Relaxed crystal structures

Fe2CoGa (P4/mmm), relaxed in r2SCAN:
{"group": "P4/mmm", "cell": {"a": 3.6, "c": 3.711}, "sites": [["Ga", "1a", 0, 0, 0], ["Co", "1c", 0.5, 0.5, 0], ["Fe", "2e", 0, 0.5, 0.5]]}

Fe3Ge (I4/mmm), relaxed in r2SCAN:
{"group": "I4/mmm", "cell": {"a": 3.79, "c": 6.791}, "sites": [["Ge", "2a", 0, 0, 0], ["Fe", "2b", 0, 0, 0.5], ["Fe", "4d", 0, 0.5, 0.25]]}
